Relaxed structures from a DFT study of Ti at the coincidence interface of Mo(110) with N-terminated WC-type TaN(0001)

They can include metastable forms and reference structures, such as a clean host or a free molecule. Learned potentials proposed many of the starting structures, and made any amorphous part.

A slab (Mo88N56Ta42Ti), relaxed in r2SCAN with the first 43 atoms held:
187
Lattice="0 7.7175 0 -13.6428 0 0 0 0 34.03" pbc="T T F"
Ta -7.311 0.34 13.397
Ta -13.247 1.516 13.412
Ta -2.503 2.002 13.376
Ta -5.38 2.527 13.371
Ta -8.296 3.112 13.43
Ta -0.578 4.255 13.393
Ta -3.467 4.739 13.373
Ta -6.343 5.292 13.394
Ta -12.262 6.477 13.447
Ta -1.54 6.986 13.381
Ta -4.421 7.488 13.366
Ta -10.272 0.92 13.471
Ta -11.268 3.704 13.487
Ta -9.288 5.874 13.455
N -6.949 1.996 14.668
N -7.91 4.771 14.691
N -5.987 6.945 14.685
N -8.869 7.511 14.684
N -12.034 0.483 14.808
N -1.248 0.929 14.797
N -4.09 1.382 14.767
N -9.873 2.564 14.752
N -13.005 3.226 14.801
N -2.207 3.646 14.785
N -5.044 4.138 14.751
N -0.305 5.943 14.792
N -3.147 6.373 14.777
N -10.993 5.407 14.867
Mo -2.553 1.939 16.229
Mo -5.4 2.187 16.242
Mo -0.736 4.326 16.245
Mo -3.5 4.634 16.224
Mo -1.613 6.983 16.233
Mo -4.436 7.294 16.222
Mo -13.432 1.659 16.27
Mo -9.119 4.539 16.331
Mo -6.352 4.677 16.347
Mo -12.505 6.724 16.314
Mo -10.798 1.793 16.408
Mo -8.129 2.03 16.39
Mo -9.86 7.12 16.394
Mo -7.203 7.239 16.376
Mo -11.783 4.179 16.456
N -1.13 0.949 6.517
N -4.054 1.507 6.498
N -6.982 2.057 6.526
N -12.825 3.148 6.547
N -2.104 3.708 6.507
N -5.03 4.264 6.503
N -7.956 4.81 6.543
N -0.156 5.908 6.531
N -3.079 6.466 6.5
N -6.006 7.019 6.512
N -11.852 0.389 6.557
N -9.904 2.596 6.564
N -10.878 5.35 6.566
N -8.931 7.561 6.555
Ta -2.457 2.037 7.53
Ta -5.387 2.59 7.529
Ta -3.432 4.795 7.524
Ta -6.365 5.345 7.542
Ta -1.482 6.996 7.541
Ta -4.409 7.552 7.522
Ta -7.343 0.38 7.557
Ta -10.27 0.921 7.598
Ta -13.18 1.476 7.572
Ta -8.321 3.133 7.577
Ta -11.241 3.676 7.6
Ta -0.509 4.237 7.557
Ta -9.296 5.885 7.591
Ta -12.211 6.433 7.588
N -1.173 0.915 9.124
N -4.11 1.458 9.104
N -7.05 2.009 9.132
N -2.151 3.668 9.114
N -5.091 4.213 9.109
N -8.026 4.767 9.15
N -0.197 5.879 9.14
N -3.129 6.421 9.106
N -6.071 6.968 9.118
N -11.9 0.367 9.166
N -9.968 2.568 9.173
N -12.867 3.125 9.156
N -10.934 5.325 9.175
N -8.999 7.526 9.162
Ta -7.361 0.352 10.521
Ta -13.203 1.473 10.536
Ta -2.483 2.011 10.494
Ta -5.409 2.554 10.494
Ta -8.336 3.112 10.542
Ta -0.534 4.226 10.519
Ta -3.458 4.762 10.489
Ta -6.385 5.311 10.509
Ta -1.508 6.977 10.504
Ta -4.433 7.515 10.487
Ta -10.284 0.916 10.566
Ta -11.256 3.676 10.572
Ta -9.31 5.872 10.559
Ta -12.229 6.434 10.555
N -4.101 1.441 11.929
N -2.164 3.663 11.944
N -5.073 4.197 11.937
N -3.132 6.407 11.933
N -6.044 6.954 11.939
N -11.914 0.385 12.007
N -1.191 0.92 11.956
N -7.023 2.002 11.95
N -9.959 2.572 12.016
N -12.885 3.145 11.994
N -8.001 4.765 11.974
N -10.94 5.336 12.027
N -0.217 5.893 11.973
N -8.981 7.523 11.99
Mo -0.85 0.589 18.499
Mo -6.308 0.715 18.493
Mo -3.578 0.69 18.473
Mo -1.768 3.202 18.496
Mo -7.242 3.286 18.493
Mo -4.487 3.282 18.48
Mo -13.592 5.707 18.543
Mo -8.168 5.83 18.526
Mo -2.669 5.808 18.476
Mo -5.402 5.857 18.477
Mo -11.805 0.555 18.598
Mo -9.062 0.664 18.605
Mo -12.709 3.116 18.621
Mo -9.975 3.198 18.625
Mo -10.881 5.731 18.613
Mo -5.42 1.986 20.741
Mo -2.694 1.96 20.734
Mo -3.607 4.546 20.729
Mo -4.508 7.127 20.731
Mo -1.792 7.092 20.744
Mo -13.621 1.932 20.781
Mo -10.869 1.92 20.817
Mo -8.132 1.944 20.788
Mo -11.801 4.492 20.81
Mo -9.038 4.503 20.795
Mo -0.889 4.517 20.759
Mo -6.323 4.552 20.761
Mo -12.707 7.068 20.787
Mo -9.959 7.064 20.805
Mo -7.221 7.103 20.771
Mo -11.801 0.648 23.003
Mo -9.048 0.664 23.005
Mo -6.328 0.663 22.983
Mo -3.612 0.651 22.955
Mo -0.893 0.653 22.978
Mo -12.709 3.217 22.996
Mo -9.974 3.23 23.008
Mo -7.227 3.248 23.01
Mo -4.514 3.226 22.975
Mo -1.805 3.225 22.982
Mo -13.626 5.796 23.001
Mo -10.873 5.803 23.007
Mo -8.148 5.817 23.015
Mo -5.434 5.79 22.988
Mo -2.706 5.803 22.959
Mo -13.61 1.941 25.241
Mo -8.157 1.935 25.182
Mo -5.441 1.965 25.213
Mo -2.697 1.952 25.199
Ti -11.793 4.509 25.232
Mo -3.619 4.546 25.225
Mo -0.896 4.52 25.224
Mo -12.719 7.095 25.241
Mo -9.987 7.075 25.229
Mo -7.209 7.084 25.24
Mo -4.505 7.095 25.156
Mo -1.807 7.109 25.239
Mo -10.873 1.913 25.256
Mo -9.034 4.492 25.253
Mo -6.335 4.513 25.265
Mo -3.691 0.708 27.338
Mo -9.992 3.181 27.304
Mo -1.808 3.223 27.336
Mo -4.407 3.3 27.311
Mo -8.276 5.742 27.336
Mo -13.64 5.773 27.331
Mo -2.732 5.868 27.311
Mo -11.801 0.63 27.367
Mo -8.987 0.574 27.374
Mo -0.908 0.679 27.364
Mo -12.694 3.218 27.374
Mo -10.874 5.804 27.363
Mo -6.754 1.768 27.521
Mo -5.896 7.175 27.534

A slab (Mo88N56Ta42Ti), relaxed in r2SCAN with the first 43 atoms held:
187
Lattice="0 7.7175 0 -13.6428 0 0 0 0 34.03" pbc="T T F"
Ta -7.311 0.34 13.397
Ta -13.247 1.516 13.412
Ta -2.503 2.002 13.376
Ta -5.38 2.527 13.371
Ta -8.296 3.112 13.43
Ta -0.578 4.255 13.393
Ta -3.467 4.739 13.373
Ta -6.343 5.292 13.394
Ta -12.262 6.477 13.447
Ta -1.54 6.986 13.381
Ta -4.421 7.488 13.366
Ta -10.272 0.92 13.471
Ta -11.268 3.704 13.487
Ta -9.288 5.874 13.455
N -6.949 1.996 14.668
N -7.91 4.771 14.691
N -5.987 6.945 14.685
N -8.869 7.511 14.684
N -12.034 0.483 14.808
N -1.248 0.929 14.797
N -4.09 1.382 14.767
N -9.873 2.564 14.752
N -13.005 3.226 14.801
N -2.207 3.646 14.785
N -5.044 4.138 14.751
N -0.305 5.943 14.792
N -3.147 6.373 14.777
N -10.993 5.407 14.867
Mo -2.553 1.939 16.229
Mo -5.4 2.187 16.242
Mo -0.736 4.326 16.245
Mo -3.5 4.634 16.224
Mo -1.613 6.983 16.233
Mo -4.436 7.294 16.222
Mo -13.432 1.659 16.27
Mo -9.119 4.539 16.331
Mo -6.352 4.677 16.347
Mo -12.505 6.724 16.314
Mo -10.798 1.793 16.408
Mo -8.129 2.03 16.39
Mo -9.86 7.12 16.394
Mo -7.203 7.239 16.376
Mo -11.783 4.179 16.456
N -1.131 0.949 6.517
N -4.056 1.506 6.498
N -6.983 2.056 6.526
N -12.826 3.148 6.547
N -2.105 3.708 6.507
N -5.032 4.263 6.503
N -7.957 4.809 6.543
N -0.158 5.907 6.531
N -3.08 6.466 6.5
N -6.008 7.019 6.512
N -11.854 0.388 6.557
N -9.905 2.596 6.564
N -10.879 5.349 6.565
N -8.932 7.561 6.554
Ta -2.457 2.037 7.529
Ta -5.388 2.59 7.528
Ta -3.433 4.795 7.524
Ta -6.365 5.344 7.542
Ta -1.483 6.996 7.541
Ta -4.41 7.551 7.522
Ta -7.344 0.38 7.556
Ta -10.271 0.921 7.597
Ta -13.181 1.476 7.572
Ta -8.321 3.133 7.576
Ta -11.241 3.676 7.599
Ta -0.509 4.236 7.557
Ta -9.297 5.885 7.591
Ta -12.211 6.433 7.587
N -1.173 0.915 9.124
N -4.11 1.458 9.104
N -7.05 2.01 9.132
N -2.151 3.668 9.113
N -5.091 4.213 9.109
N -8.026 4.768 9.15
N -0.197 5.879 9.139
N -3.129 6.421 9.106
N -6.071 6.968 9.118
N -11.9 0.367 9.166
N -9.968 2.568 9.173
N -12.867 3.125 9.156
N -10.934 5.325 9.175
N -8.999 7.526 9.162
Ta -7.361 0.352 10.521
Ta -13.203 1.473 10.536
Ta -2.483 2.011 10.494
Ta -5.409 2.554 10.493
Ta -8.336 3.112 10.542
Ta -0.534 4.226 10.519
Ta -3.458 4.762 10.489
Ta -6.385 5.311 10.509
Ta -1.508 6.977 10.504
Ta -4.433 7.515 10.487
Ta -10.284 0.916 10.566
Ta -11.256 3.676 10.572
Ta -9.31 5.872 10.559
Ta -12.229 6.434 10.555
N -4.101 1.441 11.929
N -2.164 3.663 11.944
N -5.073 4.197 11.937
N -3.132 6.407 11.933
N -6.044 6.954 11.939
N -11.914 0.385 12.007
N -1.191 0.92 11.956
N -7.022 2.002 11.95
N -9.959 2.572 12.016
N -12.886 3.145 11.994
N -8.001 4.765 11.974
N -10.94 5.336 12.027
N -0.218 5.894 11.973
N -8.981 7.523 11.99
Mo -0.846 0.586 18.499
Mo -6.306 0.713 18.496
Mo -3.574 0.688 18.471
Mo -1.765 3.199 18.494
Mo -7.24 3.282 18.493
Mo -4.483 3.28 18.48
Mo -13.587 5.703 18.546
Mo -8.165 5.828 18.526
Mo -2.665 5.806 18.478
Mo -5.4 5.855 18.476
Mo -11.801 0.552 18.598
Mo -9.061 0.66 18.603
Mo -12.707 3.112 18.618
Mo -9.972 3.194 18.627
Mo -10.878 5.728 18.611
Mo -5.413 1.981 20.738
Mo -2.688 1.954 20.733
Mo -3.599 4.54 20.725
Mo -4.501 7.121 20.733
Mo -1.785 7.087 20.744
Mo -13.615 1.924 20.776
Mo -10.868 1.915 20.815
Mo -8.129 1.943 20.795
Mo -11.792 4.489 20.815
Mo -9.035 4.501 20.797
Mo -6.318 4.547 20.759
Mo -0.88 4.51 20.761
Mo -12.701 7.062 20.785
Mo -9.951 7.064 20.805
Mo -7.219 7.101 20.771
Mo -11.786 0.644 23.013
Mo -3.601 0.649 22.953
Mo -0.879 0.649 22.982
Mo -9.047 0.659 23.011
Mo -6.323 0.652 22.984
Mo -12.697 3.22 23.008
Mo -9.961 3.233 23.018
Mo -7.215 3.234 23.003
Mo -4.509 3.218 22.971
Mo -1.796 3.224 22.982
Mo -13.616 5.793 22.999
Mo -10.869 5.796 23.019
Mo -8.135 5.807 23.014
Mo -5.423 5.785 22.971
Mo -2.691 5.794 22.961
Mo -4.483 7.091 25.134
Mo -13.609 1.938 25.242
Mo -8.137 1.923 25.188
Mo -5.432 1.952 25.213
Mo -2.691 1.961 25.199
Mo -11.789 4.506 25.247
Mo -9.034 4.468 25.232
Mo -3.623 4.543 25.217
Mo -0.875 4.516 25.235
Mo -12.7 7.078 25.246
Mo -7.198 7.069 25.228
Mo -1.792 7.107 25.24
Mo -10.873 1.908 25.259
Mo -6.327 4.517 25.283
Mo -9.944 7.048 25.26
Mo -3.673 0.727 27.336
Mo -9.977 3.149 27.306
Mo -1.802 3.247 27.333
Mo -4.453 3.315 27.295
Mo -2.723 5.865 27.307
Mo -11.802 0.622 27.363
Mo -8.981 0.593 27.353
Mo -0.883 0.68 27.36
Mo -12.682 3.218 27.361
Ti -8.154 5.653 27.407
Mo -13.63 5.785 27.353
Mo -10.885 5.78 27.358
Mo -6.734 1.775 27.521
Mo -5.802 7.153 27.488

A slab (Mo88N56Ta42Ti), relaxed in r2SCAN with the first 43 atoms held:
187
Lattice="0 7.7175 0 -13.6428 0 0 0 0 34.03" pbc="T T F"
Ta -7.311 0.34 13.397
Ta -13.247 1.516 13.412
Ta -2.503 2.002 13.376
Ta -5.38 2.527 13.371
Ta -8.296 3.112 13.43
Ta -0.578 4.255 13.393
Ta -3.467 4.739 13.373
Ta -6.343 5.292 13.394
Ta -12.262 6.477 13.447
Ta -1.54 6.986 13.381
Ta -4.421 7.488 13.366
Ta -10.272 0.92 13.471
Ta -11.268 3.704 13.487
Ta -9.288 5.874 13.455
N -6.949 1.996 14.668
N -7.91 4.771 14.691
N -5.987 6.945 14.685
N -8.869 7.511 14.684
N -12.034 0.483 14.808
N -1.248 0.929 14.797
N -4.09 1.382 14.767
N -9.873 2.564 14.752
N -13.005 3.226 14.801
N -2.207 3.646 14.785
N -5.044 4.138 14.751
N -0.305 5.943 14.792
N -3.147 6.373 14.777
N -10.993 5.407 14.867
Mo -2.553 1.939 16.229
Mo -5.4 2.187 16.242
Mo -0.736 4.326 16.245
Mo -3.5 4.634 16.224
Mo -1.613 6.983 16.233
Mo -4.436 7.294 16.222
Mo -13.432 1.659 16.27
Mo -9.119 4.539 16.331
Mo -6.352 4.677 16.347
Mo -12.505 6.724 16.314
Mo -10.798 1.793 16.408
Mo -8.129 2.03 16.39
Mo -9.86 7.12 16.394
Mo -7.203 7.239 16.376
Mo -11.783 4.179 16.456
N -1.13 0.949 6.517
N -4.054 1.506 6.498
N -6.982 2.056 6.526
N -12.825 3.148 6.547
N -2.104 3.708 6.507
N -5.03 4.263 6.503
N -7.956 4.809 6.543
N -0.156 5.907 6.531
N -3.079 6.466 6.499
N -6.006 7.019 6.512
N -11.852 0.388 6.557
N -9.904 2.596 6.564
N -10.878 5.349 6.565
N -8.93 7.561 6.554
Ta -2.457 2.037 7.53
Ta -5.387 2.59 7.528
Ta -3.432 4.795 7.524
Ta -6.365 5.344 7.542
Ta -1.482 6.996 7.541
Ta -4.41 7.551 7.522
Ta -7.343 0.38 7.556
Ta -10.27 0.921 7.597
Ta -13.18 1.476 7.572
Ta -8.321 3.133 7.576
Ta -11.241 3.676 7.6
Ta -0.509 4.236 7.557
Ta -9.296 5.885 7.591
Ta -12.211 6.433 7.588
N -1.173 0.915 9.124
N -4.11 1.458 9.104
N -7.05 2.009 9.132
N -2.151 3.668 9.113
N -5.091 4.213 9.109
N -8.026 4.768 9.15
N -0.197 5.879 9.139
N -3.129 6.421 9.106
N -6.071 6.968 9.118
N -11.9 0.367 9.166
N -9.968 2.568 9.173
N -12.867 3.125 9.156
N -10.934 5.325 9.175
N -8.999 7.526 9.162
Ta -7.361 0.352 10.521
Ta -13.203 1.473 10.536
Ta -2.483 2.011 10.494
Ta -5.409 2.554 10.493
Ta -8.336 3.112 10.542
Ta -0.534 4.226 10.519
Ta -3.458 4.762 10.489
Ta -6.385 5.311 10.509
Ta -1.508 6.977 10.504
Ta -4.433 7.515 10.487
Ta -10.284 0.916 10.566
Ta -11.256 3.676 10.572
Ta -9.31 5.872 10.559
Ta -12.229 6.434 10.555
N -4.101 1.441 11.929
N -2.164 3.663 11.944
N -5.073 4.197 11.937
N -3.132 6.407 11.933
N -6.044 6.954 11.939
N -11.914 0.385 12.007
N -1.191 0.92 11.956
N -7.022 2.002 11.95
N -9.959 2.572 12.016
N -12.886 3.145 11.994
N -8.001 4.765 11.974
N -10.94 5.336 12.027
N -0.218 5.894 11.973
N -8.981 7.523 11.99
Mo -0.848 0.586 18.499
Mo -6.306 0.711 18.502
Mo -3.576 0.688 18.47
Mo -1.766 3.2 18.492
Mo -7.239 3.282 18.496
Mo -4.484 3.279 18.482
Mo -13.589 5.703 18.542
Mo -8.165 5.827 18.526
Mo -2.667 5.804 18.481
Mo -5.401 5.854 18.479
Mo -11.802 0.55 18.596
Mo -9.062 0.66 18.602
Mo -12.707 3.112 18.618
Mo -9.97 3.195 18.628
Mo -10.878 5.727 18.609
Mo -5.412 1.98 20.741
Mo -2.695 1.952 20.737
Mo -3.601 4.537 20.725
Mo -4.505 7.115 20.741
Mo -1.788 7.084 20.743
Mo -13.616 1.922 20.772
Mo -10.867 1.919 20.818
Mo -8.125 1.947 20.796
Mo -11.796 4.488 20.808
Mo -9.035 4.503 20.794
Mo -6.318 4.546 20.761
Mo -0.883 4.509 20.759
Mo -12.702 7.063 20.783
Mo -9.947 7.064 20.803
Mo -7.22 7.104 20.77
Mo -11.794 0.64 23.006
Mo -3.599 0.648 22.95
Mo -0.88 0.646 22.981
Mo -9.049 0.655 23.005
Mo -6.321 0.655 22.979
Mo -12.703 3.218 23.004
Mo -9.967 3.223 23.005
Mo -7.222 3.238 23.012
Mo -4.527 3.228 22.993
Mo -1.797 3.215 22.974
Mo -13.62 5.786 22.995
Mo -10.871 5.798 23.011
Mo -8.121 5.796 23.035
Mo -5.427 5.791 22.983
Mo -2.697 5.792 22.961
Mo -4.505 7.078 25.148
Mo -13.611 1.938 25.24
Mo -8.14 1.94 25.166
Mo -5.413 1.923 25.21
Mo -2.684 1.94 25.19
Mo -11.786 4.506 25.244
Mo -9.058 4.497 25.249
Mo -3.597 4.525 25.216
Mo -0.886 4.505 25.228
Mo -12.706 7.073 25.246
Mo -9.975 7.07 25.224
Mo -7.217 7.109 25.245
Mo -1.795 7.1 25.234
Mo -10.868 1.911 25.258
Ti -6.323 4.518 25.426
Mo -3.675 0.68 27.343
Mo -9.949 3.148 27.317
Mo -4.392 3.227 27.314
Mo -2.73 5.85 27.3
Mo -0.002 5.768 27.347
Mo -11.792 0.612 27.363
Mo -9.01 0.576 27.368
Mo -0.893 0.673 27.353
Mo -12.684 3.239 27.351
Mo -1.814 3.221 27.354
Mo -8.296 5.746 27.353
Mo -10.876 5.776 27.373
Mo -6.757 1.755 27.514
Mo -5.898 7.158 27.532

A slab (Mo88N56Ta42Ti), relaxed in r2SCAN with the first 43 atoms held:
187
Lattice="0 7.7175 0 -13.6428 0 0 0 0 34.03" pbc="T T F"
Ta -7.311 0.34 13.397
Ta -13.247 1.516 13.412
Ta -2.503 2.002 13.376
Ta -5.38 2.527 13.371
Ta -8.296 3.112 13.43
Ta -0.578 4.255 13.393
Ta -3.467 4.739 13.373
Ta -6.343 5.292 13.394
Ta -12.262 6.477 13.447
Ta -1.54 6.986 13.381
Ta -4.421 7.488 13.366
Ta -10.272 0.92 13.471
Ta -11.268 3.704 13.487
Ta -9.288 5.874 13.455
N -6.949 1.996 14.668
N -7.91 4.771 14.691
N -5.987 6.945 14.685
N -8.869 7.511 14.684
N -12.034 0.483 14.808
N -1.248 0.929 14.797
N -4.09 1.382 14.767
N -9.873 2.564 14.752
N -13.005 3.226 14.801
N -2.207 3.646 14.785
N -5.044 4.138 14.751
N -0.305 5.943 14.792
N -3.147 6.373 14.777
N -10.993 5.407 14.867
Mo -2.553 1.939 16.229
Mo -5.4 2.187 16.242
Mo -0.736 4.326 16.245
Mo -3.5 4.634 16.224
Mo -1.613 6.983 16.233
Mo -4.436 7.294 16.222
Mo -13.432 1.659 16.27
Mo -9.119 4.539 16.331
Mo -6.352 4.677 16.347
Mo -12.505 6.724 16.314
Mo -10.798 1.793 16.408
Mo -8.129 2.03 16.39
Mo -9.86 7.12 16.394
Mo -7.203 7.239 16.376
Mo -11.783 4.179 16.456
N -1.129 0.949 6.517
N -4.053 1.506 6.498
N -6.981 2.057 6.526
N -12.824 3.148 6.547
N -2.103 3.708 6.507
N -5.029 4.264 6.503
N -7.955 4.81 6.543
N -0.156 5.907 6.531
N -3.078 6.466 6.5
N -6.005 7.019 6.512
N -11.851 0.388 6.557
N -9.903 2.596 6.564
N -10.877 5.349 6.566
N -8.93 7.561 6.555
Ta -2.456 2.037 7.53
Ta -5.387 2.59 7.528
Ta -3.432 4.795 7.524
Ta -6.365 5.345 7.542
Ta -1.482 6.996 7.541
Ta -4.409 7.552 7.522
Ta -7.343 0.38 7.557
Ta -10.27 0.921 7.598
Ta -13.18 1.476 7.572
Ta -8.321 3.133 7.577
Ta -11.241 3.676 7.6
Ta -0.509 4.236 7.557
Ta -9.296 5.885 7.591
Ta -12.211 6.433 7.588
N -1.174 0.915 9.124
N -4.11 1.458 9.104
N -7.05 2.009 9.132
N -2.151 3.668 9.114
N -5.091 4.213 9.109
N -8.026 4.767 9.15
N -0.198 5.879 9.14
N -3.13 6.421 9.106
N -6.072 6.968 9.118
N -11.9 0.367 9.166
N -9.968 2.568 9.173
N -12.867 3.125 9.156
N -10.934 5.325 9.175
N -8.999 7.526 9.162
Ta -7.361 0.352 10.521
Ta -13.203 1.473 10.536
Ta -2.483 2.011 10.494
Ta -5.409 2.554 10.494
Ta -8.336 3.112 10.542
Ta -0.534 4.226 10.519
Ta -3.458 4.762 10.489
Ta -6.385 5.311 10.509
Ta -1.508 6.977 10.504
Ta -4.433 7.515 10.487
Ta -10.284 0.916 10.566
Ta -11.256 3.676 10.572
Ta -9.31 5.872 10.559
Ta -12.229 6.434 10.555
N -4.101 1.441 11.929
N -2.164 3.663 11.944
N -5.073 4.197 11.937
N -3.132 6.407 11.933
N -6.044 6.954 11.939
N -11.914 0.385 12.007
N -1.191 0.92 11.956
N -7.022 2.002 11.951
N -9.959 2.572 12.016
N -12.885 3.145 11.994
N -8.001 4.765 11.974
N -10.94 5.336 12.027
N -0.218 5.893 11.973
N -8.981 7.523 11.99
Mo -0.848 0.583 18.502
Mo -6.306 0.71 18.497
Mo -3.576 0.686 18.473
Mo -1.765 3.198 18.49
Mo -7.24 3.279 18.495
Mo -4.483 3.278 18.484
Mo -13.586 5.702 18.542
Mo -8.164 5.825 18.527
Mo -2.666 5.805 18.476
Mo -5.399 5.855 18.478
Mo -11.8 0.551 18.596
Mo -9.062 0.656 18.604
Mo -12.708 3.111 18.617
Mo -9.971 3.192 18.625
Mo -10.877 5.726 18.609
Mo -2.695 1.945 20.738
Mo -5.416 1.978 20.738
Mo -3.603 4.537 20.727
Mo -4.503 7.116 20.732
Mo -1.786 7.081 20.736
Mo -13.615 1.921 20.771
Mo -10.864 1.91 20.815
Mo -8.123 1.942 20.794
Mo -11.788 4.486 20.811
Mo -9.033 4.496 20.79
Mo -6.319 4.544 20.76
Mo -0.888 4.506 20.759
Mo -12.703 7.057 20.78
Mo -9.946 7.063 20.801
Mo -7.219 7.098 20.773
Mo -11.787 0.64 23.005
Mo -6.319 0.648 22.992
Mo -3.609 0.644 22.959
Mo -0.884 0.641 22.975
Mo -9.038 0.655 23.021
Mo -12.706 3.212 22.995
Mo -9.954 3.22 23.02
Mo -7.231 3.225 23.014
Mo -4.515 3.217 22.977
Mo -1.796 3.215 22.97
Mo -13.616 5.785 22.984
Mo -10.867 5.784 23.006
Mo -8.134 5.798 23.023
Mo -5.424 5.783 22.989
Mo -2.706 5.793 22.976
Mo -13.612 1.933 25.227
Mo -10.879 1.937 25.234
Mo -2.692 1.924 25.199
Mo -5.425 1.951 25.214
Mo -11.786 4.506 25.22
Mo -3.591 4.506 25.212
Mo -0.876 4.503 25.223
Mo -12.704 7.073 25.224
Mo -9.969 7.077 25.241
Mo -7.23 7.073 25.235
Mo -4.524 7.078 25.242
Mo -1.785 7.078 25.207
Mo -8.126 1.921 25.269
Mo -9.029 4.481 25.259
Mo -6.324 4.495 25.258
Mo -11.813 0.606 27.346
Mo -9.136 0.578 27.313
Mo -3.577 0.647 27.345
Mo -0.889 0.673 27.343
Mo -10.056 3.217 27.341
Mo -4.415 3.224 27.307
Mo -13.602 5.769 27.346
Mo -8.122 5.85 27.314
Mo -5.38 5.802 27.323
Mo -2.667 5.814 27.345
Ti -6.33 0.659 27.413
Mo -12.67 3.202 27.356
Mo -1.819 3.239 27.352
Mo -10.888 5.748 27.355
